Relaxed surfaces of LaN3Hf2 (P63/mmc)

Miller indices refer to the conventional cell with roughly a = 3.3 Å, c = 17.6 Å. A slab's termination, or an adsorbate's site, needn't be the most stable one. Unless it was free, the lattice is the bulk crystal's, which may come from another functional.

A (0001) slab with La beyond the crystal's formula (4 Hf, 3 La and 6 N atoms), relaxed in r2SCAN:
13
Lattice="3.2761 0 0 -1.638 2.8372 0 0 0 33.211" pbc="T T F"
La 0 0 7.969
N 0 1.891 9.714
Hf 1.638 0.946 10.785
N 0 0 12.211
Hf 1.638 0.946 13.672
N 0 1.891 14.716
La 0 0 16.605
N 1.638 0.946 18.495
Hf 0 1.891 19.539
N 0 0 21
Hf 0 1.891 22.426
N 1.638 0.946 23.497
La 0 0 25.242

A (0001) slab (8 Hf, 4 La and 12 N atoms), relaxed in r2SCAN:
24
Lattice="3.2761 0 0 0 5.6744 0 0 0 33.211" pbc="T T F"
La 0 0.22 8.051
N 1.638 4.807 9.655
N 0 1.864 9.81
Hf 0 3.796 10.678
Hf 1.638 1.015 10.818
N 1.638 2.875 12.208
N 0 5.65 12.227
Hf 0 3.79 13.633
Hf 1.638 0.942 13.687
N 0 1.894 14.704
N 1.638 4.723 14.7
La 1.638 2.841 16.601
La 0 5.671 16.61
N 1.638 0.944 18.507
N 0 3.789 18.511
Hf 0 1.895 19.524
Hf 1.638 4.722 19.578
N 1.638 2.861 20.984
N 0 5.637 21.003
Hf 0 1.822 22.393
Hf 1.638 4.715 22.533
N 1.638 0.973 23.401
N 0 3.704 23.556
La 1.638 2.617 25.16

A (0001) slab with Hf2N3 beyond the crystal's formula (6 Hf, 2 La and 9 N atoms), relaxed in r2SCAN:
17
Lattice="3.2761 0 0 -1.638 2.8372 0 0 0 38.1936" pbc="T T F"
N 0 1.669 7.929
Hf 1.638 2.615 8.564
N 1.638 2.615 10.6
Hf 0 1.669 11.693
N 1.638 0.723 12.89
La 1.638 2.615 14.714
N 0 1.669 16.611
Hf 1.638 0.723 17.637
N 1.638 2.615 19.097
Hf 1.638 0.723 20.557
N 0 1.669 21.582
La 1.638 2.615 23.48
N 1.638 0.723 25.304
Hf 0 1.669 26.5
N 1.638 2.615 27.593
Hf 1.638 2.615 29.63
N 0 1.669 30.265
